Relaxed point defects in BiIr5Al6Zn6O24 (P-3m1)

Each is one defect in a periodic cell, named by the atoms that it adds and removes. Nearby atoms may have rearranged, and its site needn't be the most stable one. Unless it was free, the lattice is the bulk crystal's, which may come from another functional.

One Zn vacancy (Al18Bi3Ir15O72Zn17, charge -2), loosely relaxed in r2SCAN:
125
Lattice="8.7911 5.0756 0 0 10.1511 0 0 0 15.205" pbc="T T T"
Bi 0.002 0.292 0.017
Bi 2.68 4.926 0.016
Bi 6.111 10.008 0.013
Zn 5.861 3.384 0.673
Zn 2.93 8.459 0.673
O 5.823 6.748 1.409
O 0.003 6.811 1.408
O 2.966 11.819 1.407
O 4.302 4.271 1.545
O 7.409 4.292 1.542
O 2.918 6.664 1.541
O 4.49 9.347 1.543
O 1.383 9.366 1.544
O 5.872 11.741 1.544
O 0 1.625 1.8
O 1.524 4.265 1.801
O 7.266 9.34 1.801
Al 4.402 5.927 2.508
Al 0 8.451 2.507
Al 4.386 11.002 2.507
Al 2.961 3.391 2.609
Al 1.48 5.949 2.602
Al 7.315 5.893 2.607
Al 5.829 8.461 2.603
Al 1.48 10.971 2.602
Al 7.306 11.022 2.608
Zn 0 3.385 2.917
O 1.691 2.408 3.578
O 3.001 5.116 3.605
O 5.842 5.222 3.569
O 4.512 7.524 3.57
O 7.101 7.484 3.579
O 1.33 7.558 3.57
O -0.001 10.07 3.604
O 5.79 10.193 3.604
O 2.948 10.298 3.571
O 8.79 10.411 3.579
O 4.279 12.6 3.57
O 7.461 12.633 3.57
Zn 5.861 3.385 4.347
Zn 2.93 8.46 4.347
Ir 5.827 6.748 4.976
Ir 0 6.806 4.975
Ir 2.964 11.825 4.977
Zn 0 0.028 5.563
Zn 2.906 5.062 5.564
Zn 5.885 10.137 5.563
O 2.949 3.231 6.328
O 1.341 6.015 6.326
O 7.183 5.983 6.326
O 5.842 8.306 6.327
O 1.607 11.057 6.328
O 7.449 11.09 6.327
O 5.86 3.384 6.364
O 4.488 5.975 6.354
O 0.001 8.352 6.354
O 2.93 8.46 6.364
O 4.302 11.051 6.354
O 0 3.384 6.519
Ir 1.475 2.532 7.593
Ir 0 5.088 7.593
Ir 5.849 5.069 7.604
Ir 1.464 7.627 7.606
Ir 4.384 7.607 7.605
Ir 7.317 7.608 7.593
Ir 2.943 10.145 7.605
Ir 4.407 12.682 7.605
Ir 7.328 12.703 7.606
O 0 1.802 8.848
O 1.37 4.175 8.848
O 5.8 6.732 8.837
O 0.001 6.838 8.838
O 7.424 9.25 8.849
O 2.993 11.807 8.839
O 4.516 4.151 8.888
O 7.2 4.167 8.887
O 2.922 6.909 8.888
O 1.594 9.241 8.889
O 4.278 9.228 8.888
O 5.87 11.984 8.887
Zn 2.937 5.079 9.64
Zn 0.002 10.145 9.64
Zn 5.856 10.155 9.639
Ir 0.002 3.383 10.153
Ir 2.932 8.459 10.251
Ir 5.862 13.534 10.25
Zn 5.813 6.739 10.848
Zn 0.001 6.824 10.849
Zn 2.982 11.814 10.849
O 1.366 2.596 11.475
O 0.002 4.958 11.476
O 7.428 7.671 11.476
O 0.001 0.003 11.622
O 5.829 4.902 11.641
O 2.929 5.074 11.622
O 1.6 7.728 11.642
O 4.231 7.671 11.642
O 2.965 9.977 11.641
O 5.865 10.149 11.621
O 4.564 12.746 11.641
O 7.194 12.804 11.642
Al 0.002 1.739 12.532
Al 1.426 4.205 12.532
Al 7.368 9.281 12.533
Al 4.382 4.21 12.665
Al 7.318 4.252 12.665
Al 2.908 6.764 12.666
Al 1.476 9.327 12.665
Al 4.412 9.286 12.665
Al 5.886 11.839 12.665
O 0.001 3.383 13.449
O 1.437 0.844 13.541
O 2.918 3.408 13.54
O 1.483 5.896 13.541
O 7.356 5.92 13.54
O 5.876 8.484 13.542
O 7.313 10.973 13.541
O 4.24 5.83 13.692
O 0.001 8.642 13.692
O 4.553 10.907 13.69
O 5.862 3.384 13.77
O 2.931 8.459 13.77
Zn 5.805 6.735 14.509
Zn 0.003 6.833 14.508
Zn 2.988 11.809 14.508

One Al vacancy (Al17Bi3Ir15O72Zn18, charge -3), loosely relaxed in r2SCAN:
125
Lattice="8.7911 5.0756 0 0 10.1511 0 0 0 15.205" pbc="T T T"
Bi 0.031 0.067 0.018
Bi 2.889 5.016 0.018
Bi 5.505 10.358 0.263
Zn 5.897 3.436 0.682
Zn 2.904 8.404 0.683
Zn 8.758 8.479 0.734
O 2.692 1.83 1.266
O 5.903 6.637 1.444
O 0.131 6.795 1.447
O 4.507 8.966 1.523
O 7.187 9.387 1.46
O 6.209 11.918 1.522
O 1.504 4.284 1.625
O 4.339 4.254 1.578
O 2.956 6.641 1.57
O 8.764 6.708 1.625
O 1.417 9.343 1.578
O 7.45 14.423 1.571
Al 2.974 3.287 2.528
Al 1.572 11.009 2.527
Al 1.492 5.93 2.571
Al 4.431 5.903 2.561
Al 7.332 5.896 2.57
Al 0.035 8.441 2.563
Al 5.871 8.476 2.605
Al 7.322 10.985 2.601
O 1.619 2.45 3.583
O 2.941 5.126 3.553
O 0.054 5.243 3.577
O 5.882 5.218 3.598
O 1.354 7.526 3.598
O 4.572 7.486 3.619
O 7.208 7.486 3.576
O 6.139 9.994 3.631
O 7.526 12.603 3.619
O 8.753 15.194 3.554
O 4.191 2.644 3.7
O 2.737 10.277 3.7
Zn 0.008 3.381 4.282
Zn 2.979 8.497 4.275
Zn 5.854 13.476 4.274
Ir 5.896 6.743 4.98
Ir 0.04 6.752 4.98
Ir 2.942 11.838 4.959
Zn 2.974 5.043 5.501
Zn 0.052 10.132 5.501
Zn 5.862 10.152 5.494
O 1.387 5.96 6.341
O 4.541 5.977 6.336
O 7.255 5.972 6.341
O 0.027 8.308 6.336
O 5.879 8.308 6.336
O 4.296 11.055 6.331
O 7.468 11.059 6.337
O 2.964 3.255 6.35
O 0.016 3.376 6.374
O 2.958 8.436 6.403
O 1.595 11.035 6.35
O 5.896 13.525 6.403
Ir 1.483 2.529 7.596
Ir 0.017 5.063 7.595
Ir 5.892 5.067 7.598
Ir 1.491 7.593 7.598
Ir 4.419 7.6 7.602
Ir 7.346 7.607 7.595
Ir 2.953 10.135 7.596
Ir 4.421 12.679 7.596
Ir 7.352 12.676 7.601
O 0.022 6.747 8.841
O 5.891 6.762 8.841
O 2.944 11.836 8.831
O 0.017 1.834 8.888
O 1.353 4.146 8.888
O 4.53 4.162 8.867
O 2.953 6.88 8.874
O 1.592 9.225 8.867
O 4.301 9.221 8.889
O 7.433 9.245 8.859
O 5.888 11.97 8.89
O 7.24 14.306 8.873
Zn 2.938 5.061 9.636
Zn 0.017 10.154 9.636
Zn 5.869 10.148 9.672
Ir 5.873 3.391 10.223
Ir 2.931 8.446 10.222
Ir 8.76 8.478 10.234
Zn 2.922 1.698 10.885
Zn 5.849 6.797 10.874
Zn 8.761 11.84 10.874
O 1.291 2.639 11.594
O 4.532 2.657 11.575
O 5.839 4.931 11.597
O 2.904 5.119 11.613
O 8.742 5.078 11.613
O 1.58 7.706 11.597
O 4.244 7.718 11.634
O 7.434 7.735 11.637
O 2.897 9.975 11.575
O 8.741 9.998 11.637
O 5.852 10.157 11.647
O 7.161 12.77 11.634
Al 1.425 4.252 12.623
Al 4.377 4.256 12.617
Al 8.753 6.792 12.622
Al 1.434 9.309 12.617
Al 7.284 4.24 12.651
Al 2.901 6.799 12.651
Al 4.373 9.335 12.666
Al 5.824 11.849 12.666
Al 7.28 9.333 12.758
O 1.376 0.827 13.511
O 2.903 3.472 13.51
O 4.346 11.027 13.475
O 1.491 5.908 13.597
O 4.301 5.911 13.606
O 7.352 5.908 13.597
O 8.754 13.624 13.606
O 5.82 3.422 13.728
O 2.878 8.477 13.728
O 5.811 8.613 13.698
O 7.169 10.964 13.698
O 8.783 8.465 13.753
Zn 2.857 1.735 14.487
Zn 5.826 6.839 14.575
Zn 8.712 11.839 14.574

One Ir vacancy (Al18Bi3Ir14O72Zn18, charge -3), loosely relaxed in r2SCAN:
125
Lattice="8.7911 5.0756 0 0 10.1511 0 0 0 15.205" pbc="T T T"
Zn 0.006 3.372 0.71
Zn 2.928 8.453 0.705
Zn 5.85 13.522 0.712
O 5.862 6.748 1.436
O 2.929 11.829 1.444
O 8.787 11.824 1.437
O 1.533 4.253 1.609
O 4.326 4.253 1.611
O 2.929 6.685 1.611
O 8.786 6.682 1.609
O 1.394 9.329 1.596
O 4.464 9.329 1.594
O 7.267 9.325 1.606
O 5.862 11.757 1.61
O 7.381 14.401 1.605
Al 2.929 3.349 2.612
Al 1.461 5.907 2.593
Al 4.396 5.907 2.595
Al 7.319 5.903 2.595
Al 5.864 8.44 2.586
Al 1.467 10.979 2.605
Al 4.391 10.979 2.605
Al 7.329 10.979 2.596
Al 8.784 13.516 2.586
O 1.589 2.431 3.582
O 2.928 5.055 3.576
O 0.005 5.219 3.593
O 5.852 5.22 3.593
O 1.317 7.521 3.568
O 4.541 7.521 3.567
O 7.188 7.516 3.58
O 5.869 10.126 3.564
O 2.928 10.278 3.581
O 4.27 12.582 3.583
O 7.461 12.591 3.58
O 8.778 15.202 3.563
Zn 0.012 3.344 4.403
Zn 2.929 8.436 4.43
Zn 5.846 13.496 4.403
Ir 0.004 6.764 4.973
Ir 5.854 6.766 4.973
Ir 2.93 11.799 5.003
Zn 0.021 0.039 5.607
Zn 2.929 5.049 5.607
Zn 5.836 10.19 5.609
O 1.52 0.959 6.276
O 2.931 3.205 6.339
O 1.364 6.012 6.312
O 4.494 6.012 6.313
O 7.163 5.985 6.343
O 5.879 8.333 6.311
O 2.93 8.378 6.335
O 4.335 11.108 6.277
O 7.486 11.057 6.344
O 8.771 13.408 6.311
O 0.013 3.374 6.387
O 5.848 13.525 6.387
Ir 1.487 2.453 7.627
Ir 0.05 5.075 7.601
Ir 5.809 5.077 7.601
Ir 7.324 7.611 7.601
Ir 1.483 7.694 7.575
Ir 4.376 7.695 7.574
Ir 4.374 12.603 7.627
Ir 7.327 12.685 7.601
O 0.012 6.774 8.817
O 5.847 6.775 8.816
O 2.93 1.772 8.868
O 1.365 4.136 8.889
O 4.496 4.136 8.89
O 7.165 4.165 8.857
O 2.93 6.946 8.863
O 8.772 6.893 8.89
O 1.524 9.192 8.922
O 4.339 9.189 8.925
O 7.488 9.239 8.859
O 5.879 11.968 8.891
Zn 2.931 5.101 9.592
Zn 0.023 10.111 9.591
Zn 5.839 10.11 9.593
Ir 0.004 3.383 10.23
Ir 5.856 3.383 10.229
Ir 2.929 8.504 10.2
Zn 2.931 1.713 10.773
Zn 0.013 6.803 10.8
Zn 5.848 6.804 10.8
O 1.319 2.627 11.634
O 4.543 2.626 11.634
O 0.007 4.928 11.608
O 5.855 4.928 11.609
O 2.932 5.093 11.625
O 8.782 5.097 11.637
O 1.59 7.716 11.619
O 4.271 7.717 11.619
O 7.463 7.708 11.622
O 2.931 10.021 11.621
O 5.872 10.173 11.638
O 7.19 12.784 11.622
Al 1.463 4.24 12.606
Al 4.399 4.24 12.608
Al 7.321 4.245 12.606
Al 2.931 6.799 12.589
Al 8.787 6.783 12.615
Al 1.469 9.32 12.596
Al 4.393 9.32 12.595
Al 7.332 9.32 12.606
Al 5.866 11.859 12.616
O 1.396 0.819 13.607
O 2.93 3.463 13.59
O 1.534 5.894 13.59
O 4.327 5.895 13.591
O 7.383 5.898 13.595
O 5.864 8.541 13.592
O 4.465 10.97 13.606
O 7.269 10.973 13.596
O 8.788 13.617 13.592
O 5.864 3.399 13.764
O 2.93 8.47 13.758
O 8.788 8.474 13.765
Zn 2.931 1.694 14.496
Zn 0.009 6.776 14.49
Zn 5.853 6.776 14.491
Bi 2.93 5.074 15.203
Bi 8.781 5.072 15.203
Bi 5.87 10.151 15.203

One Ir vacancy (Al18Bi3Ir14O72Zn18, charge -1, atomic moments summing to 1.9 μB), loosely relaxed in r2SCAN:
125
Lattice="8.7911 5.0756 0 0 10.1511 0 0 0 15.205" pbc="T T T"
Zn 0.002 3.374 0.71
Zn 2.929 8.453 0.709
Zn 5.854 13.525 0.71
O -0.001 6.753 1.445
O 5.86 6.753 1.445
O 2.929 11.828 1.461
O 0 1.609 1.616
O 1.532 4.252 1.617
O 4.326 4.251 1.618
O 2.929 6.685 1.614
O 1.398 9.332 1.608
O 4.46 9.332 1.607
O 7.263 9.33 1.611
O 5.858 11.76 1.617
O 7.385 14.405 1.61
Al 2.929 3.352 2.599
Al 1.459 5.913 2.588
Al 4.399 5.913 2.588
Al 7.318 5.91 2.586
Al 5.861 8.441 2.584
Al 1.47 10.98 2.598
Al 4.388 10.981 2.598
Al 7.33 10.985 2.587
Al 8.788 13.517 2.584
O 1.608 2.424 3.612
O 2.928 5.058 3.581
O 0.003 5.229 3.602
O 5.854 5.229 3.602
O 1.32 7.523 3.586
O 4.537 7.523 3.584
O 7.184 7.517 3.592
O 5.866 10.133 3.572
O 2.928 10.285 3.612
O 4.25 12.575 3.614
O 7.465 12.592 3.591
O 8.782 15.208 3.571
Zn 0.006 3.357 4.364
Zn 2.929 8.433 4.414
Zn 5.852 13.508 4.363
Ir 0.006 6.767 4.985
Ir 5.851 6.769 4.984
Ir 2.928 11.791 5.032
Zn 0.01 0.032 5.584
Zn 2.929 5.061 5.581
Zn 5.845 10.182 5.585
O 1.511 0.995 6.272
O 2.93 3.22 6.35
O 1.368 6.014 6.323
O 4.49 6.014 6.323
O 7.169 5.98 6.345
O 5.872 8.336 6.324
O 4.344 11.147 6.274
O 7.477 11.052 6.347
O 8.779 13.411 6.323
O 0.015 3.374 6.389
O 5.846 3.374 6.386
O 2.929 8.336 6.371
Ir 1.482 2.45 7.62
Ir 0.049 5.076 7.603
Ir 5.811 5.073 7.601
Ir 7.327 7.611 7.601
Ir 1.486 7.695 7.579
Ir 4.374 7.697 7.58
Ir 4.377 12.602 7.622
Ir 7.324 12.686 7.6
O 2.93 1.813 8.83
O 0.014 6.775 8.815
O 5.844 6.775 8.812
O 1.37 4.133 8.878
O 4.491 4.133 8.878
O 7.174 4.17 8.854
O 2.93 6.928 8.854
O 8.78 6.888 8.88
O 1.515 9.152 8.927
O 4.348 9.153 8.929
O 7.481 9.244 8.856
O 5.873 11.964 8.881
Zn 2.93 5.086 9.623
Zn 0.014 10.117 9.617
Zn 5.849 10.117 9.618
Ir 0.007 3.381 10.217
Ir 5.854 3.384 10.218
Ir 2.93 8.51 10.17
Zn 2.93 1.716 10.787
Zn 0.007 6.791 10.838
Zn 5.853 6.792 10.837
O 1.322 2.625 11.618
O 4.54 2.625 11.616
O 0.005 4.919 11.6
O 5.857 4.92 11.6
O 2.931 5.09 11.621
O 8.785 5.091 11.629
O 1.61 7.723 11.588
O 4.251 7.724 11.589
O 7.466 7.706 11.61
O 2.931 10.015 11.59
O 5.869 10.166 11.63
O 7.185 12.782 11.61
Al 1.461 4.235 12.615
Al 4.401 4.235 12.615
Al 7.32 4.238 12.614
Al 2.931 6.796 12.603
Al 8.79 6.782 12.618
Al 1.472 9.319 12.603
Al 4.39 9.319 12.603
Al 7.332 9.313 12.615
Al 5.862 11.858 12.618
O 1.4 0.815 13.594
O 2.931 3.463 13.587
O 1.534 5.896 13.584
O 4.328 5.896 13.585
O 7.387 5.894 13.59
O 0.002 8.539 13.584
O 5.859 8.539 13.585
O 4.461 10.967 13.593
O 7.266 10.97 13.591
O 2.93 8.472 13.741
O 0 3.394 13.757
O 5.86 3.394 13.757
Zn 2.931 1.694 14.491
Zn 0.005 6.774 14.491
Zn 5.858 6.774 14.491
Bi 2.93 5.074 15.203
Bi 8.789 5.073 15.203
Bi 5.862 10.15 15.203

One Ir vacancy (Al18Bi3Ir14O72Zn18, charge -2, atomic moments summing to 1 μB), loosely relaxed in r2SCAN:
125
Lattice="8.7911 5.0756 0 0 10.1511 0 0 0 15.205" pbc="T T T"
Bi 5.867 10.149 -0.001
Zn 0.004 3.372 0.71
Zn 2.928 8.453 0.709
Zn 5.852 13.523 0.711
O 5.861 6.752 1.44
O 2.929 11.828 1.449
O 8.789 11.828 1.441
O 1.532 4.254 1.611
O 4.325 4.254 1.613
O 2.929 6.684 1.611
O 8.788 6.682 1.61
O 1.394 9.332 1.6
O 4.463 9.332 1.6
O 7.266 9.327 1.61
O 5.86 11.758 1.612
O 7.383 14.403 1.608
Al 2.928 3.351 2.603
Al 1.46 5.911 2.591
Al 4.398 5.911 2.591
Al 7.319 5.907 2.591
Al 5.862 8.441 2.587
Al 1.468 10.981 2.601
Al 4.389 10.981 2.601
Al 7.33 10.982 2.592
Al 8.787 13.517 2.586
O 1.596 2.431 3.593
O 2.928 5.057 3.577
O 0.004 5.225 3.597
O 5.854 5.224 3.595
O 1.321 7.524 3.577
O 4.538 7.523 3.576
O 7.187 7.516 3.586
O 5.867 10.131 3.566
O 2.928 10.28 3.592
O 4.26 12.581 3.594
O 7.463 12.591 3.586
O 8.78 15.207 3.565
Zn 0.009 3.353 4.382
Zn 2.93 8.438 4.424
Zn 5.848 13.503 4.378
Ir 0.007 6.768 4.981
Ir 5.851 6.767 4.98
Ir 2.928 11.791 5.014
Zn 0.018 0.036 5.594
Zn 2.927 5.045 5.591
Zn 5.838 10.185 5.595
O 1.522 0.971 6.279
O 2.929 3.206 6.344
O 1.368 6.013 6.316
O 4.49 6.007 6.314
O 7.167 5.982 6.344
O 5.879 8.334 6.313
O 4.33 11.118 6.279
O 7.48 11.056 6.343
O 8.772 13.413 6.314
O 0.012 3.377 6.388
O 2.932 8.372 6.358
O 5.845 13.52 6.385
Ir 1.48 2.452 7.628
Ir 0.053 5.077 7.602
Ir 5.807 5.07 7.599
Ir 7.327 7.612 7.601
Ir 1.48 7.701 7.572
Ir 4.382 7.697 7.572
Ir 4.376 12.599 7.628
Ir 7.325 12.687 7.601
O 2.927 1.776 8.845
O 0.014 6.778 8.815
O 5.848 6.771 8.812
O 1.37 4.141 8.888
O 4.491 4.135 8.885
O 7.171 4.167 8.858
O 2.931 6.944 8.857
O 8.774 6.889 8.888
O 1.53 9.181 8.923
O 4.337 9.177 8.923
O 7.483 9.243 8.858
O 5.877 11.963 8.887
Zn 2.932 5.104 9.611
Zn 0.022 10.114 9.605
Zn 5.842 10.114 9.607
Ir 0.007 3.382 10.221
Ir 5.853 3.381 10.22
Ir 2.932 8.51 10.19
Zn 2.93 1.712 10.78
Zn 0.011 6.796 10.821
Zn 5.851 6.796 10.816
O 1.321 2.626 11.626
O 4.539 2.625 11.625
O 0.006 4.924 11.606
O 5.856 4.923 11.604
O 2.932 5.091 11.625
O 8.784 5.092 11.635
O 1.599 7.717 11.608
O 4.264 7.717 11.609
O 7.464 7.707 11.615
O 2.931 10.02 11.611
O 5.87 10.168 11.636
O 7.188 12.783 11.615
Al 1.462 4.237 12.611
Al 4.4 4.237 12.611
Al 7.32 4.241 12.609
Al 2.931 6.797 12.599
Al 8.788 6.782 12.615
Al 1.471 9.318 12.6
Al 4.391 9.318 12.601
Al 7.332 9.316 12.611
Al 5.864 11.857 12.615
O 1.396 0.816 13.602
O 2.931 3.463 13.59
O 1.534 5.894 13.589
O 4.327 5.894 13.591
O 7.384 5.896 13.592
O 5.863 8.541 13.591
O 4.465 10.967 13.602
O 7.268 10.972 13.594
O 8.79 13.616 13.59
O 5.861 3.395 13.761
O 2.931 8.47 13.753
O 8.79 8.471 13.761
Zn 2.931 1.694 14.493
Zn 0.007 6.775 14.491
Zn 5.855 6.775 14.492
Bi 2.93 5.074 15.203
Bi 8.783 5.073 15.203

One Bi vacancy (Al18Bi2Ir15O72Zn18, charge -3), loosely relaxed in r2SCAN:
125
Lattice="8.7911 5.0756 0 0 10.1511 0 0 0 15.205" pbc="T T T"
Bi 2.931 5.075 0
Bi 5.86 10.153 0
Zn 5.946 3.433 0.669
Zn 8.79 8.359 0.667
Zn 2.843 8.509 0.666
O 2.962 1.711 1.437
O 0 6.731 1.438
O 5.827 6.786 1.437
O -0.001 1.61 1.539
O 7.397 4.271 1.538
O 1.393 9.347 1.539
O 1.525 4.263 1.608
O 4.336 4.266 1.609
O 2.927 6.698 1.609
O 4.454 9.341 1.609
O 7.264 9.338 1.609
O 5.862 11.774 1.608
Al 1.417 0.818 2.374
Al 7.373 5.893 2.374
Al -0.001 8.514 2.372
Al 2.929 3.367 2.558
Al 1.45 5.93 2.558
Al 4.409 5.929 2.558
Al 5.86 8.443 2.558
Al 4.38 11.005 2.558
Al 7.338 11.005 2.558
O 8.79 5.077 3.52
O 1.618 2.438 3.563
O 4.253 2.456 3.596
O 2.929 5.075 3.58
O 5.869 5.259 3.563
O 1.3 7.531 3.564
O 4.536 7.531 3.594
O 7.171 7.514 3.564
O 5.859 10.152 3.581
O 2.92 10.334 3.564
O 8.789 10.314 3.595
O 7.489 12.606 3.563
Zn 5.896 3.404 4.262
Zn 8.79 8.418 4.263
Zn 2.894 8.479 4.262
Ir 2.917 1.685 4.959
Ir 5.872 6.761 4.959
Ir 8.79 11.856 4.959
Zn 8.79 5.075 5.466
Zn 2.929 5.075 5.559
Zn 5.858 10.151 5.56
O 1.57 0.906 6.318
O 2.924 3.244 6.332
O 1.345 5.997 6.331
O 4.519 5.986 6.332
O 7.218 5.982 6.316
O -0.001 8.337 6.318
O 5.866 8.319 6.332
O 4.268 11.062 6.332
O 7.443 11.071 6.332
O 5.862 3.385 6.369
O 2.927 8.46 6.37
O 8.789 8.456 6.372
Ir 1.459 2.526 7.601
Ir 4.397 2.539 7.6
Ir 0 5.077 7.601
Ir 5.873 5.074 7.601
Ir 1.459 7.625 7.601
Ir 4.395 7.613 7.601
Ir 7.329 7.6 7.601
Ir 2.915 10.148 7.601
Ir 7.33 12.7 7.6
O 0 6.77 8.831
O 5.862 6.765 8.832
O 2.929 11.84 8.83
O 1.346 4.154 8.87
O 4.521 4.163 8.872
O 7.22 4.168 8.884
O 2.924 6.907 8.871
O 8.79 6.889 8.884
O 1.571 9.243 8.886
O 4.271 9.24 8.87
O 7.446 9.228 8.871
O 5.866 11.982 8.871
Zn 2.93 5.074 9.644
Zn 5.861 10.149 9.643
Zn -0.001 0 9.736
Ir 0 3.368 10.245
Ir 2.918 8.466 10.244
Ir 5.873 13.541 10.245
Zn 5.895 6.746 10.939
Zn 0 6.808 10.939
Zn 2.895 11.822 10.939
O 1.302 2.62 11.638
O 0.001 4.912 11.606
O 5.872 4.892 11.638
O 2.931 5.074 11.622
O 1.618 7.712 11.638
O 4.254 7.695 11.608
O 7.489 7.695 11.638
O 2.921 9.968 11.638
O 5.862 10.15 11.622
O 4.537 12.769 11.606
O 7.173 12.788 11.639
O 0.002 10.151 11.682
Al 1.451 4.22 12.643
Al 4.411 4.221 12.642
Al 2.93 6.784 12.644
Al 4.381 9.297 12.643
Al 7.341 9.295 12.644
Al 5.861 11.858 12.643
Al 0 1.635 12.828
Al 7.373 4.256 12.831
Al 1.416 9.333 12.827
O 2.929 3.453 13.592
O 1.527 5.887 13.593
O 4.336 5.885 13.593
O 5.863 8.528 13.593
O 4.455 10.96 13.592
O 7.265 10.963 13.593
O 1.395 0.804 13.664
O 7.397 5.88 13.663
O 0 8.541 13.664
O 0 3.42 13.765
O 5.83 3.365 13.764
O 2.963 8.44 13.765
Zn 2.845 1.641 14.535
Zn 5.947 6.717 14.536
Zn 0.001 6.866 14.534

One interstitial O atom (Al18Bi3Ir15O73Zn18, charge -2), loosely relaxed in r2SCAN:
127
Lattice="8.7911 5.0756 0 0 10.1511 0 0 0 15.205" pbc="T T T"
Bi 2.929 5.073 0.001
Bi 0.498 10.154 -0.002
O 2.799 10.157 0
Bi 5.443 10.151 0.001
Zn 5.913 3.429 0.728
Zn 8.745 8.484 0.723
Zn 2.918 8.575 1.077
O 5.854 6.787 1.459
O 7.178 9.398 1.522
O 8.786 11.855 1.459
O 0.04 1.643 1.628
O 1.516 4.291 1.633
O 4.338 4.293 1.636
O 7.453 4.32 1.562
O 2.924 6.712 1.626
O 5.826 11.794 1.612
O 2.934 1.783 1.842
O 1.345 9.363 1.929
O 4.492 9.373 1.894
Al 7.335 5.95 2.512
Al 7.312 11.028 2.509
Al 1.431 5.942 2.57
Al 4.418 5.943 2.572
Al 5.894 8.503 2.622
Al 8.731 13.587 2.638
Al 1.482 0.925 2.724
Al 2.929 3.402 2.674
Al 4.374 11.079 2.717
O 2.925 5.102 3.597
O 5.878 5.266 3.583
O 1.3 7.505 3.639
O 4.544 7.516 3.63
O 7.18 7.567 3.588
O 5.932 10.224 3.646
O 8.757 10.334 3.575
O 7.456 12.631 3.596
O 8.703 5.158 3.671
O 1.559 2.539 3.764
O 4.302 2.538 3.766
O 2.931 10.323 3.785
Zn 2.918 8.441 4.349
Zn 5.906 3.448 4.384
Zn 8.739 8.516 4.379
Ir 5.877 6.77 4.976
Ir 8.76 11.834 4.98
Ir 2.928 1.743 5.073
Zn 2.926 5.094 5.563
Zn 8.776 5.094 5.603
Zn 5.86 10.169 5.582
O 1.33 5.979 6.314
O 4.521 5.982 6.313
O 5.865 8.333 6.329
O 8.776 13.4 6.33
O 1.561 0.924 6.374
O 2.928 3.308 6.403
O 5.866 3.39 6.401
O 7.2 5.99 6.352
O 2.924 8.449 6.391
O 8.776 8.468 6.398
O 4.292 11.074 6.372
O 7.431 11.058 6.353
Ir 4.398 2.549 7.63
Ir 1.454 2.552 7.628
Ir 5.858 5.073 7.603
Ir 1.455 7.599 7.577
Ir 4.396 7.602 7.576
Ir 7.321 7.617 7.602
Ir 2.926 10.149 7.603
Ir 8.782 10.151 7.602
Ir 7.32 12.684 7.603
O 2.925 1.701 8.813
O 2.927 6.842 8.803
O 5.866 6.759 8.803
O 1.563 9.224 8.833
O 4.293 9.228 8.833
O 8.778 11.833 8.808
O 1.331 4.172 8.89
O 4.523 4.167 8.894
O 7.203 4.16 8.851
O 8.776 6.901 8.875
O 7.433 9.243 8.852
O 5.865 11.968 8.877
Zn 2.927 5.056 9.642
Zn 5.862 10.131 9.623
Zn 8.777 15.207 9.602
Ir 2.93 8.406 10.133
Ir 8.761 8.467 10.224
Ir 5.88 13.532 10.228
Zn 5.906 6.703 10.821
Zn 8.742 11.786 10.826
Zn 2.919 1.708 10.855
O 1.561 7.611 11.445
O 4.303 7.613 11.442
O 2.935 9.977 11.422
O 8.703 15.142 11.532
O 1.302 2.645 11.565
O 4.546 2.632 11.574
O 5.879 4.884 11.622
O 2.928 5.05 11.608
O 7.457 7.67 11.608
O 8.76 9.968 11.629
O 5.936 10.076 11.558
O 7.182 12.734 11.618
Al 2.931 6.748 12.535
Al 1.482 9.225 12.483
Al 4.378 9.221 12.489
Al 1.433 4.209 12.632
Al 4.42 4.208 12.631
Al 8.731 6.714 12.565
Al 5.898 11.798 12.582
Al 7.314 9.273 12.697
Al 7.337 14.351 12.694
O 1.345 0.786 13.271
O 4.496 10.926 13.308
O 2.937 8.367 13.368
O 2.926 3.439 13.573
O 7.452 5.83 13.642
O 1.518 5.859 13.573
O 4.338 5.856 13.571
O 0.042 8.508 13.579
O 5.829 8.507 13.594
O 8.788 8.445 13.744
O 7.18 10.903 13.684
O 5.855 13.514 13.746
Zn 2.919 11.726 14.111
Zn 5.913 6.721 14.477
Zn 8.747 11.818 14.484
